Relaxed point defects in Pd3Zr (P63/mmc)

Each is one defect in a periodic cell, named by the atoms that it adds and removes. Nearby atoms may have rearranged, and its site needn't be the most stable one. Unless it was free, the lattice is the bulk crystal's, which may come from another functional.

One Pd vacancy (Pd35Zr12), relaxed in r2SCAN:
47
Lattice="0 0 9.3127 8.4556 4.8818 0 -8.4556 4.8818 0" pbc="T T T"
Pd -1.388 0.805 1.164
Pd 1.396 0.808 1.164
Pd -2.798 3.275 1.164
Zr 0.05 3.271 1.164
Zr 5.587 3.271 1.164
Pd -4.215 5.69 1.164
Pd -1.43 5.687 1.164
Pd 1.446 5.652 1.164
Pd 4.191 5.652 1.164
Zr 2.819 8.129 1.164
Pd -0.02 8.157 1.164
Pd 0.012 1.609 3.486
Zr 2.819 1.651 3.475
Pd -7.065 4.081 3.489
Pd -4.209 4.081 3.489
Pd -1.421 4.078 3.489
Pd 1.446 4.059 3.474
Pd 4.191 4.059 3.474
Pd 7.058 4.078 3.489
Pd -2.831 6.49 3.486
Zr 0.001 6.506 3.487
Pd 2.819 6.474 3.478
Zr 5.636 6.506 3.487
Pd -1.388 0.806 5.82
Pd 1.399 0.808 5.82
Zr -5.637 3.257 5.82
Pd -2.818 3.281 5.82
Zr 0.002 3.259 5.82
Pd 2.819 3.278 5.82
Zr 5.635 3.259 5.82
Pd -4.218 5.69 5.82
Pd -1.431 5.688 5.82
Pd 1.428 5.69 5.82
Pd 4.209 5.69 5.82
Pd -0.001 8.163 5.82
Pd 0.012 1.609 8.155
Zr 2.819 1.651 8.166
Pd -7.065 4.081 8.152
Pd -4.209 4.081 8.152
Pd -1.421 4.078 8.152
Pd 1.446 4.059 8.167
Pd 4.191 4.059 8.167
Pd 7.058 4.078 8.152
Pd -2.831 6.49 8.155
Zr 0.001 6.506 8.154
Pd 2.819 6.474 8.162
Zr 5.636 6.506 8.154
